Relaxed surfaces of HfSi (Cmcm)

Miller indices refer to the conventional cell with roughly a = 3.7 Å, b = 9.8 Å, c = 3.7 Å. A slab's termination, or an adsorbate's site, needn't be the most stable one. Unless it was free, the lattice is the bulk crystal's, which may come from another functional.

A (111) slab (12 Hf and 12 Si atoms), relaxed in PBEsol:
24
Lattice="5.2101 0 0 -1.2935 5.0598 0 0 0 28.4723" pbc="T T F"
Si 0.134 4.79 7.383
Hf 1.323 2.339 7.81
Si 3.878 2.996 8.104
Hf 3.924 0.314 8.26
Si 0.033 2.043 10.044
Hf 0.032 4.719 10.171
Hf 2.589 2.664 10.69
Si 3.829 0.286 10.898
Si 4.002 4.358 12.538
Hf 0.048 1.983 12.728
Hf 1.296 5.005 13.243
Si 2.554 2.629 13.394
Si 3.986 1.643 15.078
Hf 3.95 4.328 15.229
Hf 1.282 2.29 15.745
Si 1.245 4.974 15.935
Si 2.71 3.987 17.574
Hf 3.951 1.608 17.782
Hf 0.004 4.613 18.301
Si 1.296 2.23 18.428
Hf 2.615 3.959 20.212
Si 2.662 1.276 20.368
Hf 0.007 1.934 20.663
Si -0.098 4.542 21.089

A (101) slab (16 Hf and 16 Si atoms), relaxed in PBEsol:
32
Lattice="5.2225 0 0 0 9.752 0 0 0 24.1388" pbc="T T F"
Si 4.539 5.655 7.388
Si 1.928 8.973 7.388
Hf 1.988 6.333 7.658
Hf 4.599 8.295 7.658
Si 3.312 0.834 8.546
Si 0.7 4.042 8.546
Hf 0.699 1.35 8.845
Hf 3.31 3.526 8.845
Hf 4.587 6.3 10.121
Hf 1.976 8.328 10.121
Si 1.953 5.62 10.162
Si 4.564 9.008 10.162
Si 0.698 0.778 11.422
Hf 3.304 1.427 11.364
Hf 0.693 3.449 11.364
Si 3.31 4.098 11.422
Si 4.616 5.654 12.717
Si 2.004 8.974 12.717
Hf 2.01 6.303 12.775
Hf 4.621 8.325 12.775
Si 3.361 0.744 13.977
Hf 0.727 1.424 14.018
Hf 3.338 3.452 14.018
Si 0.75 4.132 13.977
Hf 4.615 6.226 15.294
Hf 2.004 8.402 15.294
Si 2.002 5.71 15.593
Si 4.614 8.918 15.593
Hf 3.326 1.457 16.481
Hf 0.715 3.419 16.481
Si 0.775 0.779 16.751
Si 3.386 4.097 16.751

A (010) slab (6 Hf and 6 Si atoms), relaxed in PBEsol:
12
Lattice="3.6713 0 0 0 3.7144 0 0 0 28.0812" pbc="T T F"
Si 0 0.929 7.499
Hf 1.836 2.786 8.091
Hf 0 0.929 10.189
Si 1.836 2.786 10.789
Si 1.836 0.929 12.372
Hf 0 2.786 13.028
Hf 1.836 0.929 15.053
Si 0 2.786 15.709
Si 0 0.929 17.292
Hf 1.836 2.786 17.892
Hf 0 0.929 19.99
Si 1.836 2.786 20.582

A (001) slab (8 Hf and 8 Si atoms), relaxed in PBEsol:
16
Lattice="3.6713 0 0 -1.8356 4.876 0 0 0 28.0003" pbc="T T F"
Si 0 4.232 7.388
Hf 0 1.424 7.659
Hf 1.836 3.45 9.312
Si 1.836 0.746 9.372
Hf 0 1.412 11.22
Si 0 4.089 11.207
Si 1.836 0.766 13.075
Hf 1.836 3.455 13.07
Hf 0 1.421 14.931
Si 0 4.11 14.925
Si 1.836 0.787 16.794
Hf 1.836 3.464 16.78
Si 0 4.13 18.628
Hf 0 1.426 18.689
Hf 1.836 3.452 20.341
Si 1.836 0.644 20.612
